Relaxed structures from a DFT study of SiMe3Cl adsorbed on 4H-SiC(0001), with one OH on each top Si atom

They can include metastable forms and reference structures, such as a clean host or a free molecule. Learned potentials proposed many of the starting structures, and made any amorphous part.

A slab (C51ClH33O12Si49), relaxed in r2SCAN+rVV10 with the first 36 atoms held:
146
Lattice="10.6518 0 0 -5.3259 9.2248 0 0 0 32" pbc="T T F"
H 0 0 5
H 5.326 0 5
H 2.663 1.538 5
H 7.989 1.538 5
H 0 3.075 5
H 5.326 3.075 5
H -2.663 4.613 5
H 2.663 4.613 5
H 0 6.15 5
H 5.326 6.15 5
H -2.663 7.688 5
H 2.663 7.688 5
C 0 0 6.098
C 5.326 0 6.098
C 2.663 1.537 6.098
C 7.989 1.537 6.098
C 0 3.075 6.098
C 5.326 3.075 6.098
C -2.663 4.612 6.098
C 2.663 4.612 6.098
C 0 6.15 6.098
C 5.326 6.15 6.098
C -2.663 7.687 6.098
C 2.663 7.687 6.098
Si 3.551 0 6.729
Si 8.877 0 6.729
Si 0.888 1.537 6.729
Si 6.213 1.537 6.729
Si -1.775 3.075 6.729
Si 3.551 3.075 6.729
Si 0.888 4.612 6.729
Si 6.213 4.612 6.729
Si -1.775 6.15 6.729
Si 3.551 6.15 6.729
Si -4.438 7.687 6.729
Si 0.888 7.687 6.729
C 3.551 0.001 8.617
C 8.877 0.001 8.617
C 0.888 1.536 8.617
C 6.214 1.536 8.617
C -1.775 3.076 8.617
C 3.551 3.076 8.617
C 0.888 4.611 8.617
C 6.214 4.611 8.617
C -1.775 6.151 8.617
C 3.551 6.151 8.617
C -4.438 7.686 8.617
C 0.888 7.686 8.617
Si 2.663 1.539 9.246
Si 7.989 1.539 9.246
Si 0.001 3.073 9.247
Si 5.326 3.074 9.246
Si -2.663 4.614 9.246
Si 2.663 4.614 9.247
Si 0 6.148 9.246
Si 5.326 6.148 9.246
Si -2.663 7.689 9.246
Si 2.663 7.689 9.246
Si -5.326 9.223 9.246
Si 0 9.223 9.246
C 2.663 1.542 11.13
C 7.989 1.542 11.129
C 0.001 3.071 11.13
C 5.327 3.071 11.129
C -2.663 4.617 11.129
C 2.663 4.617 11.131
C 0 6.146 11.129
C 5.326 6.145 11.13
C -2.663 7.692 11.129
C 2.663 7.692 11.129
C 0 9.221 11.129
C 5.326 9.22 11.13
Si 1.776 0.007 11.764
Si 7.101 0.007 11.764
Si 4.439 1.532 11.763
Si 9.764 1.531 11.764
Si 1.776 3.081 11.767
Si 7.102 3.082 11.764
Si -0.887 4.606 11.764
Si 4.439 4.606 11.765
Si -3.55 6.156 11.764
Si 1.775 6.157 11.763
Si -0.888 7.682 11.763
Si 4.438 7.681 11.765
C 1.781 0.017 13.656
C 7.107 0.017 13.655
C 4.444 1.522 13.653
C 9.77 1.52 13.655
C 1.781 3.091 13.662
C 7.108 3.093 13.655
C -0.882 4.596 13.655
C 4.444 4.595 13.658
C -3.545 6.167 13.656
C 1.78 6.168 13.654
C -0.883 7.672 13.655
C 4.443 7.67 13.657
Si 2.677 1.555 14.268
Si 8.002 1.557 14.264
Si 0.011 3.055 14.27
Si 5.34 3.054 14.264
Si -2.65 4.633 14.266
Si 2.674 4.633 14.263
Si 0.012 6.132 14.261
Si 5.339 6.13 14.266
Si -2.651 7.707 14.266
Si 2.674 7.708 14.265
Si -5.314 9.205 14.262
Si 0.012 9.207 14.263
O 2.826 1.604 15.911
O 8.104 1.629 15.913
O 0.102 2.986 15.914
O 5.442 2.968 15.913
O -2.551 4.71 15.915
O 2.768 4.734 15.913
O 0.114 6.061 15.911
O 5.444 6.051 15.915
O -2.545 7.774 15.915
O 2.768 7.785 15.915
O -5.194 9.134 15.908
O 0.116 9.132 15.913
H 7.31 2.008 16.323
H 4.67 2.538 16.314
H -0.677 2.589 16.332
H 1.978 5.142 16.303
H 7.303 5.084 16.321
H -0.694 5.715 16.323
H 4.643 5.689 16.325
H -3.341 8.136 16.335
H 1.971 8.167 16.315
H -0.69 8.779 16.323
H 4.656 8.808 16.345
H 2.015 1.785 16.412
H 3.481 3.584 17.9
H 0.519 4.4 17.976
Cl 1.099 1.333 18.845
C 3.518 3.397 18.974
C 0.635 4.459 19.059
H 4.154 2.529 19.159
H 1.008 5.454 19.315
H 3.983 4.265 19.449
H -0.354 4.341 19.508
Si 1.803 3.137 19.639
C 1.797 2.952 21.489
H 2.462 2.147 21.807
H 0.795 2.73 21.86
H 2.137 3.877 21.963

A slab (C51ClH33O12Si49), relaxed in r2SCAN+rVV10 with the first 36 atoms held:
146
Lattice="10.6518 0 0 -5.3259 9.2248 0 0 0 32" pbc="T T F"
H 0 0 5
H 5.326 0 5
H 2.663 1.538 5
H 7.989 1.538 5
H 0 3.075 5
H 5.326 3.075 5
H -2.663 4.613 5
H 2.663 4.613 5
H 0 6.15 5
H 5.326 6.15 5
H -2.663 7.688 5
H 2.663 7.688 5
C 0 0 6.098
C 5.326 0 6.098
C 2.663 1.537 6.098
C 7.989 1.537 6.098
C 0 3.075 6.098
C 5.326 3.075 6.098
C -2.663 4.612 6.098
C 2.663 4.612 6.098
C 0 6.15 6.098
C 5.326 6.15 6.098
C -2.663 7.687 6.098
C 2.663 7.687 6.098
Si 3.551 0 6.729
Si 8.877 0 6.729
Si 0.888 1.537 6.729
Si 6.213 1.537 6.729
Si -1.775 3.075 6.729
Si 3.551 3.075 6.729
Si 0.888 4.612 6.729
Si 6.213 4.612 6.729
Si -1.775 6.15 6.729
Si 3.551 6.15 6.729
Si -4.438 7.687 6.729
Si 0.888 7.687 6.729
C 3.551 0.001 8.617
C 8.877 0.001 8.617
C 0.888 1.536 8.617
C 6.214 1.536 8.617
C -1.775 3.076 8.617
C 3.551 3.076 8.616
C 0.888 4.611 8.617
C 6.214 4.611 8.617
C -1.775 6.151 8.617
C 3.551 6.151 8.617
C -4.438 7.686 8.617
C 0.888 7.686 8.617
Si 2.663 1.539 9.245
Si 7.989 1.539 9.246
Si 0 3.073 9.247
Si 5.326 3.073 9.246
Si -2.663 4.614 9.246
Si 2.663 4.614 9.246
Si 0 6.148 9.247
Si 5.326 6.149 9.246
Si -2.662 7.689 9.246
Si 2.663 7.689 9.246
Si -5.326 9.223 9.246
Si 0 9.223 9.246
C 2.664 1.542 11.128
C 7.99 1.542 11.13
C 0 3.071 11.131
C 5.326 3.07 11.129
C -2.662 4.617 11.13
C 2.664 4.617 11.128
C 0 6.145 11.13
C 5.326 6.146 11.129
C -2.662 7.692 11.129
C 2.664 7.692 11.13
C 0.001 9.22 11.13
C 5.326 9.221 11.13
Si 1.776 0.007 11.763
Si 7.102 0.006 11.765
Si 4.439 1.53 11.763
Si 9.764 1.532 11.766
Si 1.777 3.082 11.763
Si 7.101 3.08 11.764
Si -0.887 4.606 11.767
Si 4.439 4.606 11.763
Si -3.55 6.157 11.763
Si 1.776 6.156 11.765
Si -0.887 7.68 11.765
Si 4.439 7.681 11.765
C 1.781 0.018 13.654
C 7.107 0.017 13.656
C 4.444 1.52 13.654
C 9.77 1.522 13.659
C 1.783 3.092 13.653
C 7.106 3.09 13.654
C -0.883 4.596 13.661
C 4.445 4.596 13.654
C -3.545 6.169 13.653
C 1.781 6.167 13.655
C -0.881 7.669 13.658
C 4.445 7.671 13.657
Si 2.676 1.558 14.263
Si 8.002 1.556 14.268
Si 0.015 3.056 14.266
Si 5.337 3.055 14.261
Si -2.654 4.632 14.261
Si 2.676 4.633 14.264
Si 0.013 6.13 14.272
Si 5.339 6.13 14.263
Si -2.651 7.709 14.263
Si 2.676 7.706 14.266
Si -5.312 9.206 14.266
Si 0.013 9.205 14.265
O 2.776 1.635 15.913
O 8.102 1.627 15.915
O 0.154 2.996 15.909
O 5.428 2.977 15.911
O -2.58 4.713 15.909
O 2.787 4.71 15.913
O 5.443 6.045 15.914
O 0.144 6.069 15.916
O -2.561 7.797 15.913
O 2.784 7.781 15.914
O -5.199 9.127 15.914
O 0.114 9.133 15.915
H 1.982 2.017 16.319
H 7.289 1.951 16.332
H 4.627 2.603 16.312
H 1.986 5.069 16.327
H 7.265 5.104 16.284
H 4.641 5.675 16.317
H 1.978 8.127 16.329
H -3.348 8.213 16.303
H -0.682 8.759 16.324
H 4.649 8.778 16.331
H -0.648 2.732 16.383
H -0.608 5.679 16.387
H 6.831 3.483 17.948
H -3.113 6.521 18.035
Cl -0.636 4.455 18.83
C 7.016 3.379 19.018
C -3.125 6.417 19.121
H 7.46 2.397 19.196
H 6.048 3.409 19.527
H 6.504 6.59 19.467
H -2.49 7.202 19.537
Si -2.538 4.737 19.652
C -2.335 4.637 21.498
H -1.958 3.658 21.801
H -1.637 5.394 21.858
H 7.357 4.797 21.996

A slab (C51ClH33O12Si49), relaxed in r2SCAN+rVV10 with the first 36 atoms held:
146
Lattice="10.6518 0 0 -5.3259 9.2248 0 0 0 32" pbc="T T F"
H 0 0 5
H 5.326 0 5
H 2.663 1.538 5
H 7.989 1.538 5
H 0 3.075 5
H 5.326 3.075 5
H -2.663 4.613 5
H 2.663 4.613 5
H 0 6.15 5
H 5.326 6.15 5
H -2.663 7.688 5
H 2.663 7.688 5
C 0 0 6.098
C 5.326 0 6.098
C 2.663 1.537 6.098
C 7.989 1.537 6.098
C 0 3.075 6.098
C 5.326 3.075 6.098
C -2.663 4.612 6.098
C 2.663 4.612 6.098
C 0 6.15 6.098
C 5.326 6.15 6.098
C -2.663 7.687 6.098
C 2.663 7.687 6.098
Si 3.551 0 6.729
Si 8.877 0 6.729
Si 0.888 1.537 6.729
Si 6.213 1.537 6.729
Si -1.775 3.075 6.729
Si 3.551 3.075 6.729
Si 0.888 4.612 6.729
Si 6.213 4.612 6.729
Si -1.775 6.15 6.729
Si 3.551 6.15 6.729
Si -4.438 7.687 6.729
Si 0.888 7.687 6.729
C 3.551 0.001 8.617
C 8.877 0.001 8.617
C 0.888 1.536 8.617
C 6.214 1.536 8.617
C -1.775 3.076 8.617
C 3.551 3.076 8.617
C 0.888 4.611 8.617
C 6.214 4.611 8.617
C -1.775 6.151 8.617
C 3.551 6.151 8.617
C -4.438 7.686 8.617
C 0.888 7.686 8.617
Si 2.663 1.54 9.246
Si 7.989 1.539 9.246
Si 0.001 3.073 9.246
Si 5.326 3.073 9.246
Si -2.663 4.614 9.246
Si 2.663 4.614 9.246
Si 0 6.148 9.246
Si 5.326 6.148 9.246
Si -2.663 7.689 9.245
Si 2.663 7.689 9.246
Si -5.326 9.223 9.246
Si 0 9.223 9.246
C 2.663 1.543 11.129
C 7.989 1.542 11.129
C 0.001 3.07 11.13
C 5.327 3.07 11.129
C -2.663 4.617 11.129
C 2.664 4.617 11.13
C 0 6.145 11.129
C 5.326 6.145 11.129
C -2.663 7.692 11.128
C 2.663 7.692 11.129
C 0 9.221 11.129
C 5.326 9.22 11.129
Si 1.776 0.007 11.763
Si 7.101 0.006 11.764
Si 4.438 1.532 11.765
Si 9.764 1.531 11.764
Si 1.776 3.082 11.766
Si 7.102 3.081 11.764
Si -0.887 4.606 11.764
Si 4.439 4.606 11.764
Si -3.55 6.157 11.763
Si 1.776 6.156 11.764
Si -0.888 7.681 11.763
Si 4.438 7.681 11.764
C 1.782 0.018 13.654
C 7.106 0.017 13.655
C 4.443 1.521 13.656
C 9.769 1.52 13.655
C 1.781 3.093 13.66
C 7.108 3.092 13.657
C -0.882 4.596 13.656
C 4.445 4.595 13.655
C -3.545 6.168 13.654
C 1.781 6.167 13.656
C -0.882 7.671 13.654
C 4.443 7.669 13.656
Si 2.675 1.557 14.27
Si 8.001 1.556 14.263
Si 0.011 3.055 14.266
Si 5.338 3.055 14.266
Si -2.651 4.633 14.263
Si 2.677 4.633 14.265
Si 0.012 6.132 14.261
Si 5.339 6.13 14.264
Si -2.651 7.708 14.264
Si 2.675 7.707 14.266
Si -5.313 9.204 14.26
Si 0.012 9.206 14.264
O 2.796 1.622 15.916
O 8.106 1.621 15.913
O 0.104 2.977 15.913
O 5.439 2.977 15.915
O -2.558 4.721 15.913
O 2.792 4.721 15.913
O 0.108 6.059 15.911
O 5.447 6.051 15.912
O -2.548 7.782 15.913
O 2.769 7.779 15.915
O -5.189 9.135 15.905
O 0.117 9.13 15.913
H 7.303 1.972 16.33
H -0.637 2.502 16.321
H 4.639 2.607 16.322
H 2.019 5.134 16.327
H 7.293 5.102 16.309
H -0.703 5.712 16.316
H 4.649 5.682 16.322
H -3.343 8.159 16.324
H 1.971 8.154 16.32
H -0.688 8.778 16.324
H 1.992 1.92 16.37
H 4.665 8.816 16.354
H 0.706 4.459 17.923
H 8.533 3.424 18.018
Cl 0.427 1.332 18.909
C 0.755 4.481 19.012
C 8.579 3.294 19.101
H 1.797 4.36 19.312
H 7.985 2.418 19.369
H 0.411 5.462 19.352
H 8.114 4.172 19.559
Si -0.317 3.124 19.686
C -0.218 2.993 21.539
H -0.82 2.161 21.907
H 0.811 2.837 21.866
H -0.586 3.91 22.006

A slab (C51ClH33O12Si49), relaxed in r2SCAN+rVV10 with the first 36 atoms held:
146
Lattice="10.6518 0 0 -5.3259 9.2248 0 0 0 32" pbc="T T F"
H 0 0 5
H 5.326 0 5
H 2.663 1.538 5
H 7.989 1.538 5
H 0 3.075 5
H 5.326 3.075 5
H -2.663 4.613 5
H 2.663 4.613 5
H 0 6.15 5
H 5.326 6.15 5
H -2.663 7.688 5
H 2.663 7.688 5
C 0 0 6.098
C 5.326 0 6.098
C 2.663 1.537 6.098
C 7.989 1.537 6.098
C 0 3.075 6.098
C 5.326 3.075 6.098
C -2.663 4.612 6.098
C 2.663 4.612 6.098
C 0 6.15 6.098
C 5.326 6.15 6.098
C -2.663 7.687 6.098
C 2.663 7.687 6.098
Si 3.551 0 6.729
Si 8.877 0 6.729
Si 0.888 1.537 6.729
Si 6.213 1.537 6.729
Si -1.775 3.075 6.729
Si 3.551 3.075 6.729
Si 0.888 4.612 6.729
Si 6.213 4.612 6.729
Si -1.775 6.15 6.729
Si 3.551 6.15 6.729
Si -4.438 7.687 6.729
Si 0.888 7.687 6.729
C 3.551 0.001 8.617
C 8.877 0.001 8.617
C 0.888 1.536 8.617
C 6.214 1.536 8.617
C -1.775 3.076 8.617
C 3.551 3.076 8.617
C 0.888 4.611 8.617
C 6.214 4.611 8.617
C -1.775 6.151 8.617
C 3.551 6.151 8.617
C -4.438 7.686 8.617
C 0.888 7.686 8.617
Si 2.664 1.539 9.246
Si 7.989 1.539 9.246
Si 0 3.073 9.246
Si 5.326 3.073 9.247
Si -2.663 4.614 9.246
Si 2.663 4.614 9.246
Si 0.001 6.148 9.246
Si 5.326 6.148 9.247
Si -2.663 7.689 9.246
Si 2.663 7.689 9.246
Si -5.326 9.223 9.246
Si 0 9.223 9.246
C 2.664 1.542 11.129
C 7.989 1.542 11.129
C 0 3.07 11.129
C 5.327 3.07 11.13
C -2.662 4.617 11.13
C 2.663 4.617 11.129
C 0.001 6.146 11.129
C 5.327 6.145 11.13
C -2.663 7.691 11.13
C 2.663 7.692 11.13
C 0.001 9.22 11.13
C 5.326 9.22 11.129
Si 1.775 0.007 11.763
Si 7.102 0.007 11.765
Si 4.439 1.531 11.764
Si 9.764 1.53 11.763
Si 1.776 3.081 11.763
Si 7.102 3.082 11.765
Si -0.887 4.606 11.763
Si 4.439 4.606 11.765
Si -3.55 6.155 11.765
Si 1.776 6.156 11.764
Si -0.887 7.681 11.764
Si 4.439 7.681 11.764
C 1.78 0.017 13.655
C 7.107 0.017 13.658
C 4.444 1.52 13.656
C 9.769 1.519 13.654
C 1.782 3.092 13.654
C 7.107 3.092 13.657
C -0.88 4.595 13.654
C 4.443 4.595 13.657
C -3.545 6.165 13.658
C 1.782 6.167 13.657
C -0.881 7.67 13.656
C 4.444 7.67 13.655
Si 2.675 1.557 14.265
Si 8.001 1.557 14.268
Si 0.013 3.053 14.26
Si 5.338 3.055 14.264
Si -2.648 4.631 14.267
Si 2.675 4.631 14.266
Si 0.013 6.13 14.263
Si 5.338 6.13 14.269
Si -2.651 7.707 14.262
Si 2.676 7.707 14.265
Si -5.314 9.204 14.264
Si 0.013 9.205 14.266
O 2.777 1.635 15.913
O 8.111 1.631 15.917
O 0.111 2.959 15.909
O 5.453 2.984 15.909
O -2.506 4.694 15.912
O 2.771 4.703 15.915
O 0.104 6.044 15.915
O 5.442 6.066 15.913
O -2.549 7.792 15.91
O 2.775 7.783 15.915
O -5.217 9.128 15.914
O 0.118 9.128 15.915
H 1.979 2.006 16.321
H 7.324 2.012 16.339
H -0.672 2.538 16.299
H 4.657 2.639 16.341
H 1.975 5.078 16.323
H -0.699 5.658 16.299
H 4.659 5.691 16.343
H -3.359 8.138 16.32
H 1.98 8.165 16.32
H 4.643 8.738 16.317
H -0.687 8.779 16.329
H 7.337 4.925 16.397
H -0.814 3.999 18.024
H -1.93 6.873 18.062
Cl 6.583 4.427 18.848
C -0.937 3.917 19.105
C -1.976 6.807 19.151
H -1.167 2.876 19.34
H -2.774 7.469 19.493
H 0.021 4.166 19.57
H -1.03 7.18 19.555
Si -2.27 5.06 19.708
C -2.489 4.95 21.551
H 7.951 3.926 21.863
H 7.339 5.582 21.887
H -1.581 5.278 22.062
